Relaxed structures from a DFT study of the aqueous cleavage of the Ga-Sb bond of Ga(OH)2(H2O)-SbH2 (a cluster model of GaSb) by HCl; 3 further explicit waters, its parts already together

They can include metastable forms and fragments. Learned potentials proposed many of the starting structures.

The reactants' complex (1 Cl, 1 Ga, 13 H, 6 O and 1 Sb atoms, singlet), relaxed in B3LYP-D4 in a continuum of water:
22
pbc="F F F"
O -1.175 0.378 -0.779
Ga 0.503 -0.738 -0.905
O -0.238 -2.363 -0.385
O 1.27 -0.22 0.842
Sb 2.013 0.016 -2.895
Cl -0.89 3.017 0.727
O -2.36 -1.344 0.934
O 2.14 2.243 0.433
O -0.716 0.315 2.494
H -1.831 -0.105 -0.209
H -0.347 -2.973 -1.13
H 1.709 0.68 0.741
H 0.551 -0.084 1.541
H 1.031 -0.857 -4.004
H 3.031 -1.35 -2.663
H -1.06 1.277 -0.353
H -3.226 -1.778 0.916
H -1.712 -1.963 0.508
H 1.23 2.625 0.478
H 2.375 2.276 -0.509
H -0.883 1.203 2.108
H -1.417 -0.255 2.109

The products' complex (1 Cl, 1 Ga, 13 H, 6 O and 1 Sb atoms, singlet), relaxed in B3LYP-D4 in a continuum of water:
22
pbc="F F F"
O 1.742 -0.693 -0.261
Ga 0.883 -0.639 1.368
O 1.305 0.876 2.322
O -1.017 -0.321 1.099
Sb -0.795 -3.002 -1.691
Cl 1.012 -2.529 2.504
O 0.297 3.188 1.349
O -1.282 1.732 -0.324
O 0.481 0.772 -2.173
H 1.789 -1.594 -0.619
H 2.247 0.919 2.547
H -1.494 -1.069 0.696
H -1.196 0.526 0.499
H -1.531 -1.57 -2.292
H -2.045 -3.975 -2.362
H 1.005 3.674 0.898
H -1.656 -2.867 -0.206
H 0.735 2.375 1.719
H -0.689 1.477 -1.078
H -0.746 2.372 0.213
H 0.964 0.221 -1.502
H -0.01 0.128 -2.705

An intermediate (1 Cl, 1 Ga, 13 H, 6 O and 1 Sb atoms, singlet), relaxed in B3LYP-D4 in a continuum of water:
22
pbc="F F F"
O -0.854 0.623 0.995
Ga 0.954 1.131 0.757
O 1.276 0.287 -1
O -0.959 -2.081 0.946
Sb 2.793 0.343 2.454
Cl 0.918 3.31 0.15
O -0.48 0.929 -2.835
O -2.491 1.185 -1.052
O 1.221 -2.31 -0.645
H -0.788 -2.399 1.845
H -1.201 0.949 1.841
H -0.952 -1.088 1.017
H 0.994 -2.825 -1.434
H 2.034 1.229 3.719
H 1.865 -1.055 2.833
H -3.136 0.464 -1.112
H -0.297 1.796 -3.228
H 0.623 0.539 -1.73
H -1.931 0.972 -0.255
H -1.283 1.061 -2.263
H 0.413 -2.34 -0.065
H 1.282 -0.721 -0.936

An intermediate (1 Cl, 1 Ga, 13 H, 6 O and 1 Sb atoms, singlet), relaxed in B3LYP-D4 in a continuum of water:
22
pbc="F F F"
O 1.718 -0.548 -0.174
Ga 0.168 -1.422 0.333
O -0.856 -0.154 1.222
O -1.601 1.714 -0.653
Sb -1.149 -2.085 -1.901
Cl 0.548 -3.23 1.567
O 0.201 1.791 2.795
O 2.541 1.696 1.23
O 0.714 1.162 -2.173
H -0.199 1.047 2.276
H -1.655 -0.537 1.616
H 1.775 1.811 1.833
H -1.392 1.044 0.044
H -2.036 -3.514 -1.87
H -0.199 -2.291 -3.272
H 2.402 -1.155 -0.495
H 0.343 1.43 3.682
H -0.119 1.403 -1.711
H -2.294 -0.97 -2.421
H 2.304 0.889 0.718
H -2.374 1.355 -1.113
H 1.159 0.565 -1.533
